Relaxed structures: Ir(001) on HfO2(111) (baddeleyite structure)

The metal film is strained to fit the substrate, and the learned potential PET-MAD placed it. DFT then relaxed the substrate's upper half and the film's two nearest planes, with the rest of the film rigid.

The substrate's slab alone (24 Hf and 48 O atoms), relaxed in r2SCAN+rVV10:
72
Lattice="-3.1012 6.7019 0 -11.432 -6.7019 0 0 0 26.416" pbc="T T F"
O -8.126 -3.162 5.5
O -3.96 3.54 5.5
O -12.493 -3.838 5.762
O -10.419 -1.296 5.832
O -3.152 -1.296 5.832
O -8.328 2.864 5.762
O -13.886 -0.48 6.024
O -6.62 -0.48 6.024
Hf -8.47 -1.462 6.432
Hf -4.305 5.239 6.432
Hf -12.171 -1.871 6.505
Hf -4.905 -1.871 6.505
Hf -10.209 2.302 6.684
Hf -2.942 2.302 6.684
Hf -11.066 -5.134 6.77
Hf -6.9 1.568 6.77
O -8.803 0.674 7.08
O -1.537 0.674 7.08
O -9.015 -5.136 7.152
O -4.849 1.566 7.152
O -6.821 -2.614 7.614
O -2.656 4.088 7.614
O -11.138 -3.276 7.744
O -6.973 3.426 7.744
O -11.925 -0.916 8.302
O -4.659 -0.916 8.302
O -8.993 -1.581 8.471
O -4.828 5.121 8.471
O -11.001 -5.796 8.705
O -6.836 0.906 8.705
O -10.193 1.838 8.887
O -2.926 1.839 8.887
Hf -8.703 0.379 9.336
Hf -1.436 0.379 9.336
Hf -12.096 0.87 9.251
Hf -4.829 0.87 9.251
Hf -10.852 -2.291 9.484
Hf -6.686 4.411 9.484
Hf -7.456 -2.79 9.625
Hf -3.291 3.911 9.625
O -9.312 -3.764 9.939
O -5.147 2.938 9.939
O -12.709 -2.826 10.133
O -5.442 -2.826 10.133
O -10.56 -0.334 10.354
O -3.294 -0.334 10.354
O -7.629 -0.993 10.532
O -3.463 5.709 10.532
O -8.413 1.36 11.089
O -1.146 1.36 11.089
O -12.732 0.697 11.213
O -5.466 0.697 11.213
O -7.424 -3.472 11.7
O -10.731 -2.597 11.739
O -3.258 3.23 11.7
O -6.566 4.105 11.739
Hf -9.333 -4.225 12.145
Hf -12.633 -3.486 12.067
Hf -5.168 2.476 12.145
Hf -8.467 3.216 12.067
Hf -7.376 -0.042 12.323
Hf -0.109 -0.042 12.323
Hf -11.071 -0.458 12.393
Hf -3.804 -0.458 12.393
O -12.915 -1.44 12.806
O -5.648 -1.44 12.806
O -9.125 -0.623 13.001
O -1.858 -0.623 13.001
O -11.212 -4.779 13.073
O -7.047 1.923 13.073
O -11.415 1.24 13.326
O -4.148 1.24 13.326

The strained film alone (56 Ir atoms), relaxed in r2SCAN+rVV10:
56
Lattice="-3.1012 6.7019 0 -11.432 -6.7019 0 0 0 26.416" pbc="T T F"
Ir -10.03 -4.307 15.446
Ir -12.549 -3.35 15.446
Ir -6.542 -2.871 15.446
Ir -9.061 -1.914 15.446
Ir -3.054 -1.435 15.446
Ir -11.58 -0.956 15.446
Ir -5.573 -0.478 15.446
Ir -14.099 0.001 15.446
Ir -8.092 0.48 15.446
Ir -2.085 0.958 15.446
Ir -10.612 1.437 15.446
Ir -4.605 1.916 15.446
Ir -7.124 2.873 15.446
Ir -3.636 4.309 15.446
Ir -11.773 -5.025 17.328
Ir -8.285 -3.589 17.328
Ir -10.804 -2.632 17.328
Ir -4.797 -2.153 17.328
Ir -13.324 -1.674 17.328
Ir -7.317 -1.196 17.328
Ir -1.31 -0.717 17.328
Ir -9.836 -0.238 17.328
Ir -3.829 0.241 17.328
Ir -12.355 0.719 17.328
Ir -6.348 1.198 17.328
Ir -8.867 2.155 17.328
Ir -2.86 2.634 17.328
Ir -5.379 3.592 17.328
Ir -10.029 -4.306 19.31
Ir -12.548 -3.349 19.31
Ir -6.541 -2.87 19.31
Ir -9.06 -1.913 19.31
Ir -3.053 -1.434 19.31
Ir -11.579 -0.955 19.31
Ir -5.572 -0.477 19.31
Ir -14.099 0.002 19.31
Ir -8.092 0.481 19.31
Ir -2.085 0.959 19.31
Ir -10.611 1.438 19.31
Ir -4.604 1.917 19.31
Ir -7.123 2.874 19.31
Ir -3.635 4.31 19.31
Ir -11.773 -5.025 21.227
Ir -8.285 -3.588 21.227
Ir -10.804 -2.631 21.227
Ir -4.797 -2.152 21.227
Ir -13.323 -1.674 21.227
Ir -7.316 -1.195 21.227
Ir -1.309 -0.716 21.227
Ir -9.835 -0.237 21.227
Ir -3.829 0.241 21.227
Ir -12.355 0.72 21.227
Ir -6.348 1.199 21.227
Ir -8.867 2.156 21.227
Ir -2.86 2.635 21.227
Ir -5.379 3.592 21.227
